Relaxed structures from a DFT study of Mo(NH3) adsorbed on Mo/N-terminated β-Mo2N(001)

They can include metastable forms and reference structures, such as a clean host or a free molecule. Learned potentials proposed many of the starting structures, and made any amorphous part.

A slab (H3Mo73N37), relaxed in rev-vdW-DF2 with the first 72 atoms held:
113
Lattice="12.0037 0 0 -3.0009 9.0027 0 0 0 27.5" pbc="T T F"
Mo 1.511 1.5 6
Mo 7.512 1.5 6
Mo -1.49 4.501 6
Mo 4.511 4.501 6
Mo 1.51 7.502 6
Mo 7.512 7.502 6
N 0.01 0 6.094
N 6.012 0 6.094
N 3.011 3.001 6.094
N 9.013 3.001 6.094
N 0.01 6.002 6.094
N 6.012 6.002 6.094
Mo 4.511 1.5 6.189
Mo 10.513 1.5 6.189
Mo 1.511 4.501 6.189
Mo 7.512 4.501 6.189
Mo -1.49 7.502 6.189
Mo 4.511 7.502 6.189
Mo 3.011 0 7.997
Mo 9.013 0 7.997
Mo 0.01 3.001 7.997
Mo 6.012 3.001 7.997
Mo 3.011 6.002 7.997
Mo 9.013 6.002 7.997
N 1.511 1.5 8.091
N 7.512 1.5 8.091
N -1.49 4.501 8.091
N 4.511 4.501 8.091
N 1.51 7.502 8.091
N 7.512 7.502 8.091
Mo 0.01 0 8.185
Mo 6.012 0 8.185
Mo 3.011 3.001 8.185
Mo 9.013 3.001 8.185
Mo 0.01 6.002 8.185
Mo 6.012 6.002 8.185
Mo 4.511 1.5 9.993
Mo 10.513 1.5 9.993
Mo 1.511 4.501 9.993
Mo 7.512 4.501 9.993
Mo -1.49 7.502 9.993
Mo 4.511 7.502 9.993
N 3.011 0 10.088
N 9.013 0 10.088
N 0.01 3.001 10.088
N 6.012 3.001 10.088
N 3.011 6.002 10.088
N 9.013 6.002 10.088
Mo 1.511 1.5 10.182
Mo 7.512 1.5 10.182
Mo -1.49 4.501 10.182
Mo 4.511 4.501 10.182
Mo 1.51 7.502 10.182
Mo 7.512 7.502 10.182
Mo 0.01 0 11.99
Mo 6.012 0 11.99
Mo 3.011 3.001 11.99
Mo 9.013 3.001 11.99
Mo 0.01 6.002 11.99
Mo 6.012 6.002 11.99
N 4.511 1.5 12.084
N 10.513 1.5 12.084
N 1.511 4.501 12.084
N 7.512 4.501 12.084
N -1.49 7.502 12.084
N 4.511 7.502 12.084
Mo 3.011 0 12.178
Mo 9.013 0 12.178
Mo 0.01 3.001 12.178
Mo 6.012 3.001 12.178
Mo 3.011 6.002 12.178
Mo 9.013 6.002 12.178
N -0.004 0.017 14.053
Mo 1.522 1.511 14.144
N 3.013 3.003 14.055
N 9.01 3.003 14.055
Mo -1.492 4.518 14.134
Mo 4.512 4.487 14.134
N 0.009 6.001 14.055
N 6.014 6 14.055
Mo 1.5 7.491 14.145
N 3.024 8.986 14.053
Mo 4.526 1.476 14.239
Mo 7.525 1.493 14.164
Mo 10.474 1.47 14.247
Mo -1.506 7.527 14.238
Mo 7.498 7.509 14.164
Mo 1.513 4.504 14.273
Mo 7.512 4.502 14.257
Mo 4.545 7.529 14.25
Mo 3.011 0 15.991
Mo 6.008 0.032 16.049
Mo 9.014 0.001 15.994
Mo 6.022 2.998 15.987
Mo 9.003 6.005 15.988
Mo -2.99 8.969 16.048
Mo 0 3.007 16.09
Mo 2.992 3.007 16.097
Mo 8.984 2.991 16.054
Mo 0.031 6.002 16.097
Mo 3.019 5.994 16.084
Mo 6.038 6.008 16.054
N 1.501 1.428 16.279
N 7.521 1.487 16.345
N 4.588 4.486 16.263
N 10.432 4.516 16.26
N 7.5 7.514 16.345
N 1.521 7.57 16.283
Mo 1.491 4.486 17.508
N 1.423 4.432 19.75
H 1.74 3.52 20.096
H 0.464 4.581 20.082
H 2.02 5.155 20.163

A slab (H3Mo73N37), relaxed in rev-vdW-DF2 with the first 72 atoms held:
113
Lattice="12.0037 0 0 -3.0009 9.0027 0 0 0 27.5" pbc="T T F"
Mo 1.511 1.5 6
Mo 7.512 1.5 6
Mo -1.49 4.501 6
Mo 4.511 4.501 6
Mo 1.51 7.502 6
Mo 7.512 7.502 6
N 0.01 0 6.094
N 6.012 0 6.094
N 3.011 3.001 6.094
N 9.013 3.001 6.094
N 0.01 6.002 6.094
N 6.012 6.002 6.094
Mo 4.511 1.5 6.189
Mo 10.513 1.5 6.189
Mo 1.511 4.501 6.189
Mo 7.512 4.501 6.189
Mo -1.49 7.502 6.189
Mo 4.511 7.502 6.189
Mo 3.011 0 7.997
Mo 9.013 0 7.997
Mo 0.01 3.001 7.997
Mo 6.012 3.001 7.997
Mo 3.011 6.002 7.997
Mo 9.013 6.002 7.997
N 1.511 1.5 8.091
N 7.512 1.5 8.091
N -1.49 4.501 8.091
N 4.511 4.501 8.091
N 1.51 7.502 8.091
N 7.512 7.502 8.091
Mo 0.01 0 8.185
Mo 6.012 0 8.185
Mo 3.011 3.001 8.185
Mo 9.013 3.001 8.185
Mo 0.01 6.002 8.185
Mo 6.012 6.002 8.185
Mo 4.511 1.5 9.993
Mo 10.513 1.5 9.993
Mo 1.511 4.501 9.993
Mo 7.512 4.501 9.993
Mo -1.49 7.502 9.993
Mo 4.511 7.502 9.993
N 3.011 0 10.088
N 9.013 0 10.088
N 0.01 3.001 10.088
N 6.012 3.001 10.088
N 3.011 6.002 10.088
N 9.013 6.002 10.088
Mo 1.511 1.5 10.182
Mo 7.512 1.5 10.182
Mo -1.49 4.501 10.182
Mo 4.511 4.501 10.182
Mo 1.51 7.502 10.182
Mo 7.512 7.502 10.182
Mo 0.01 0 11.99
Mo 6.012 0 11.99
Mo 3.011 3.001 11.99
Mo 9.013 3.001 11.99
Mo 0.01 6.002 11.99
Mo 6.012 6.002 11.99
N 4.511 1.5 12.084
N 10.513 1.5 12.084
N 1.511 4.501 12.084
N 7.512 4.501 12.084
N -1.49 7.502 12.084
N 4.511 7.502 12.084
Mo 3.011 0 12.178
Mo 9.013 0 12.178
Mo 0.01 3.001 12.178
Mo 6.012 3.001 12.178
Mo 3.011 6.002 12.178
Mo 9.013 6.002 12.178
N 5.998 0.017 14.053
Mo 7.524 1.511 14.145
N 3.009 3.003 14.055
N 9.015 3.002 14.055
Mo -1.489 4.486 14.135
Mo 4.509 4.517 14.133
N 0.012 5.999 14.055
N 6.01 6 14.055
Mo 7.501 7.491 14.144
N -2.977 8.985 14.053
Mo 1.524 1.493 14.164
Mo 4.474 1.471 14.248
Mo 10.528 1.476 14.239
Mo -1.455 7.53 14.249
Mo 1.497 7.509 14.164
Mo 4.497 7.526 14.238
Mo 1.511 4.501 14.257
Mo 7.514 4.502 14.273
Mo 0.008 0.032 16.048
Mo 3.011 0 15.994
Mo 9.012 0 15.991
Mo 0.02 2.998 15.987
Mo 3.001 6.005 15.988
Mo 3.013 8.969 16.049
Mo 2.983 2.992 16.054
Mo 6.003 3.007 16.089
Mo 8.994 3.004 16.097
Mo 0.037 6.009 16.054
Mo 6.033 5.999 16.097
Mo 9.022 5.995 16.086
N 7.502 1.43 16.281
N 1.52 1.487 16.345
N -1.412 4.487 16.263
N 4.431 4.516 16.26
N 1.499 7.515 16.344
N 7.522 7.572 16.281
Mo 7.503 4.497 17.507
N 7.471 4.474 19.751
H 7.404 3.515 20.107
H 8.318 4.901 20.138
H 6.662 5 20.098

A slab (H3Mo73N37), relaxed in rev-vdW-DF2 with the first 72 atoms held:
113
Lattice="12.0037 0 0 -3.0009 9.0027 0 0 0 27.5" pbc="T T F"
Mo 1.511 1.5 6
Mo 7.512 1.5 6
Mo -1.49 4.501 6
Mo 4.511 4.501 6
Mo 1.51 7.502 6
Mo 7.512 7.502 6
N 0.01 0 6.094
N 6.012 0 6.094
N 3.011 3.001 6.094
N 9.013 3.001 6.094
N 0.01 6.002 6.094
N 6.012 6.002 6.094
Mo 4.511 1.5 6.189
Mo 10.513 1.5 6.189
Mo 1.511 4.501 6.189
Mo 7.512 4.501 6.189
Mo -1.49 7.502 6.189
Mo 4.511 7.502 6.189
Mo 3.011 0 7.997
Mo 9.013 0 7.997
Mo 0.01 3.001 7.997
Mo 6.012 3.001 7.997
Mo 3.011 6.002 7.997
Mo 9.013 6.002 7.997
N 1.511 1.5 8.091
N 7.512 1.5 8.091
N -1.49 4.501 8.091
N 4.511 4.501 8.091
N 1.51 7.502 8.091
N 7.512 7.502 8.091
Mo 0.01 0 8.185
Mo 6.012 0 8.185
Mo 3.011 3.001 8.185
Mo 9.013 3.001 8.185
Mo 0.01 6.002 8.185
Mo 6.012 6.002 8.185
Mo 4.511 1.5 9.993
Mo 10.513 1.5 9.993
Mo 1.511 4.501 9.993
Mo 7.512 4.501 9.993
Mo -1.49 7.502 9.993
Mo 4.511 7.502 9.993
N 3.011 0 10.088
N 9.013 0 10.088
N 0.01 3.001 10.088
N 6.012 3.001 10.088
N 3.011 6.002 10.088
N 9.013 6.002 10.088
Mo 1.511 1.5 10.182
Mo 7.512 1.5 10.182
Mo -1.49 4.501 10.182
Mo 4.511 4.501 10.182
Mo 1.51 7.502 10.182
Mo 7.512 7.502 10.182
Mo 0.01 0 11.99
Mo 6.012 0 11.99
Mo 3.011 3.001 11.99
Mo 9.013 3.001 11.99
Mo 0.01 6.002 11.99
Mo 6.012 6.002 11.99
N 4.511 1.5 12.084
N 10.513 1.5 12.084
N 1.511 4.501 12.084
N 7.512 4.501 12.084
N -1.49 7.502 12.084
N 4.511 7.502 12.084
Mo 3.011 0 12.178
Mo 9.013 0 12.178
Mo 0.01 3.001 12.178
Mo 6.012 3.001 12.178
Mo 3.011 6.002 12.178
Mo 9.013 6.002 12.178
N 0.012 0.001 14.055
N 6.01 0.002 14.055
Mo 1.512 1.485 14.134
Mo 7.511 1.516 14.134
N 3.013 2.998 14.055
N 9.011 2.999 14.055
Mo 10.502 4.49 14.144
N 0.024 5.984 14.053
N 5.998 6.019 14.053
Mo 7.524 7.513 14.145
Mo 1.547 4.53 14.248
Mo 4.498 4.509 14.164
Mo 7.498 4.526 14.239
Mo -1.475 7.478 14.239
Mo 1.524 7.495 14.164
Mo 4.475 7.474 14.249
Mo 4.511 1.5 14.257
Mo 10.514 1.5 14.273
Mo 6.001 3.004 15.988
Mo 0.008 6.035 16.049
Mo 3.011 6.002 15.994
Mo 6.014 5.969 16.049
Mo 9.013 6.002 15.991
Mo 0.02 9 15.987
Mo 9.003 0.007 16.088
Mo 11.994 0.002 16.097
Mo 0.019 2.994 16.087
Mo 3.039 3.009 16.054
Mo 9.033 2.997 16.097
Mo 2.984 8.995 16.054
N 1.59 1.486 16.261
N 7.433 1.516 16.262
N 4.501 4.515 16.345
N -1.481 4.572 16.281
N 7.502 7.433 16.282
N 1.521 7.49 16.345
Mo 10.515 1.5 17.508
N 10.505 1.483 19.751
H 10.586 0.526 20.11
H 9.63 1.883 20.107
H 11.283 2.034 20.129

A slab (H3Mo73N37), relaxed in rev-vdW-DF2 with the first 72 atoms held:
113
Lattice="12.0037 0 0 -3.0009 9.0027 0 0 0 27.5" pbc="T T F"
Mo 1.511 1.5 6
Mo 7.512 1.5 6
Mo -1.49 4.501 6
Mo 4.511 4.501 6
Mo 1.51 7.502 6
Mo 7.512 7.502 6
N 0.01 0 6.094
N 6.012 0 6.094
N 3.011 3.001 6.094
N 9.013 3.001 6.094
N 0.01 6.002 6.094
N 6.012 6.002 6.094
Mo 4.511 1.5 6.189
Mo 10.513 1.5 6.189
Mo 1.511 4.501 6.189
Mo 7.512 4.501 6.189
Mo -1.49 7.502 6.189
Mo 4.511 7.502 6.189
Mo 3.011 0 7.997
Mo 9.013 0 7.997
Mo 0.01 3.001 7.997
Mo 6.012 3.001 7.997
Mo 3.011 6.002 7.997
Mo 9.013 6.002 7.997
N 1.511 1.5 8.091
N 7.512 1.5 8.091
N -1.49 4.501 8.091
N 4.511 4.501 8.091
N 1.51 7.502 8.091
N 7.512 7.502 8.091
Mo 0.01 0 8.185
Mo 6.012 0 8.185
Mo 3.011 3.001 8.185
Mo 9.013 3.001 8.185
Mo 0.01 6.002 8.185
Mo 6.012 6.002 8.185
Mo 4.511 1.5 9.993
Mo 10.513 1.5 9.993
Mo 1.511 4.501 9.993
Mo 7.512 4.501 9.993
Mo -1.49 7.502 9.993
Mo 4.511 7.502 9.993
N 3.011 0 10.088
N 9.013 0 10.088
N 0.01 3.001 10.088
N 6.012 3.001 10.088
N 3.011 6.002 10.088
N 9.013 6.002 10.088
Mo 1.511 1.5 10.182
Mo 7.512 1.5 10.182
Mo -1.49 4.501 10.182
Mo 4.511 4.501 10.182
Mo 1.51 7.502 10.182
Mo 7.512 7.502 10.182
Mo 0.01 0 11.99
Mo 6.012 0 11.99
Mo 3.011 3.001 11.99
Mo 9.013 3.001 11.99
Mo 0.01 6.002 11.99
Mo 6.012 6.002 11.99
N 4.511 1.5 12.084
N 10.513 1.5 12.084
N 1.511 4.501 12.084
N 7.512 4.501 12.084
N -1.49 7.502 12.084
N 4.511 7.502 12.084
Mo 3.011 0 12.178
Mo 9.013 0 12.178
Mo 0.01 3.001 12.178
Mo 6.012 3.001 12.178
Mo 3.011 6.002 12.178
Mo 9.013 6.002 12.178
Mo 1.498 1.49 14.144
N 3.025 2.984 14.053
N 8.999 3.018 14.053
Mo -1.48 4.513 14.145
N 0.012 6.003 14.055
N 6.01 6.004 14.055
Mo 1.512 7.487 14.134
Mo 7.511 7.518 14.134
N -2.993 9.001 14.055
N 3.013 9 14.055
Mo 4.549 1.53 14.248
Mo 7.499 1.508 14.164
Mo 10.498 1.525 14.239
Mo 1.525 4.477 14.238
Mo 4.525 4.494 14.164
Mo 7.477 4.474 14.249
Mo -1.492 7.5 14.273
Mo 4.511 7.502 14.257
Mo 9.003 0.003 15.987
Mo 0.01 3.001 15.991
Mo 3.01 3.035 16.048
Mo 6.011 3 15.994
Mo 9.016 2.969 16.049
Mo 3.021 5.999 15.988
Mo 6.04 0.009 16.054
Mo -0.011 6.003 16.097
Mo 5.985 5.995 16.054
Mo 9.004 6.008 16.085
Mo -2.972 8.999 16.097
Mo 0.02 8.996 16.089
N 7.503 1.514 16.345
N 1.52 1.572 16.28
N 10.503 4.433 16.282
N 4.523 4.489 16.345
N 1.591 7.487 16.261
N 7.434 7.517 16.263
Mo -1.481 7.514 17.508
N -1.459 7.567 19.75
H -0.667 7.026 20.114
H -2.321 7.173 20.141
H -1.365 8.531 20.088

A slab (H3Mo73N37), relaxed in rev-vdW-DF2 with the first 72 atoms held:
113
Lattice="12.0037 0 0 -3.0009 9.0027 0 0 0 27.5" pbc="T T F"
Mo 1.511 1.5 6
Mo 7.512 1.5 6
Mo -1.49 4.501 6
Mo 4.511 4.501 6
Mo 1.51 7.502 6
Mo 7.512 7.502 6
N 0.01 0 6.094
N 6.012 0 6.094
N 3.011 3.001 6.094
N 9.013 3.001 6.094
N 0.01 6.002 6.094
N 6.012 6.002 6.094
Mo 4.511 1.5 6.189
Mo 10.513 1.5 6.189
Mo 1.511 4.501 6.189
Mo 7.512 4.501 6.189
Mo -1.49 7.502 6.189
Mo 4.511 7.502 6.189
Mo 3.011 0 7.997
Mo 9.013 0 7.997
Mo 0.01 3.001 7.997
Mo 6.012 3.001 7.997
Mo 3.011 6.002 7.997
Mo 9.013 6.002 7.997
N 1.511 1.5 8.091
N 7.512 1.5 8.091
N -1.49 4.501 8.091
N 4.511 4.501 8.091
N 1.51 7.502 8.091
N 7.512 7.502 8.091
Mo 0.01 0 8.185
Mo 6.012 0 8.185
Mo 3.011 3.001 8.185
Mo 9.013 3.001 8.185
Mo 0.01 6.002 8.185
Mo 6.012 6.002 8.185
Mo 4.511 1.5 9.993
Mo 10.513 1.5 9.993
Mo 1.511 4.501 9.993
Mo 7.512 4.501 9.993
Mo -1.49 7.502 9.993
Mo 4.511 7.502 9.993
N 3.011 0 10.088
N 9.013 0 10.088
N 0.01 3.001 10.088
N 6.012 3.001 10.088
N 3.011 6.002 10.088
N 9.013 6.002 10.088
Mo 1.511 1.5 10.182
Mo 7.512 1.5 10.182
Mo -1.49 4.501 10.182
Mo 4.511 4.501 10.182
Mo 1.51 7.502 10.182
Mo 7.512 7.502 10.182
Mo 0.01 0 11.99
Mo 6.012 0 11.99
Mo 3.011 3.001 11.99
Mo 9.013 3.001 11.99
Mo 0.01 6.002 11.99
Mo 6.012 6.002 11.99
N 4.511 1.5 12.084
N 10.513 1.5 12.084
N 1.511 4.501 12.084
N 7.512 4.501 12.084
N -1.49 7.502 12.084
N 4.511 7.502 12.084
Mo 3.011 0 12.178
Mo 9.013 0 12.178
Mo 0.01 3.001 12.178
Mo 6.012 3.001 12.178
Mo 3.011 6.002 12.178
Mo 9.013 6.002 12.178
N 0.008 0.003 14.056
N 6.013 0.001 14.055
Mo 1.51 1.516 14.135
Mo 7.515 1.484 14.133
N 3.009 2.999 14.054
N 9.015 2.998 14.054
Mo 4.5 4.492 14.142
N -0.003 6.02 14.054
N 6.026 5.985 14.052
Mo 1.521 7.515 14.146
Mo 1.495 4.526 14.238
Mo 7.55 4.531 14.248
Mo 10.499 4.509 14.164
Mo -1.525 7.476 14.25
Mo 4.525 7.478 14.239
Mo 7.527 7.495 14.164
Mo 4.51 1.498 14.273
Mo 10.513 1.5 14.257
Mo 0 3.005 15.988
Mo 0.014 5.968 16.049
Mo 3.011 6.001 15.991
Mo 6.011 6.034 16.048
Mo 9.013 6.001 15.994
Mo 6.022 9 15.987
Mo 3.003 0.006 16.086
Mo 5.988 0.001 16.098
Mo 3.027 2.996 16.096
Mo 6.022 2.994 16.088
Mo 9.04 3.011 16.053
Mo 8.985 8.996 16.054
N 1.431 1.514 16.263
N 7.592 1.485 16.259
N -1.5 4.514 16.346
N 4.521 4.573 16.277
N 1.5 7.433 16.284
N 7.524 7.49 16.345
Mo 4.52 1.514 17.508
N 4.557 1.555 19.751
H 4.091 0.731 20.145
H 5.522 1.574 20.097
H 4.076 2.39 20.102
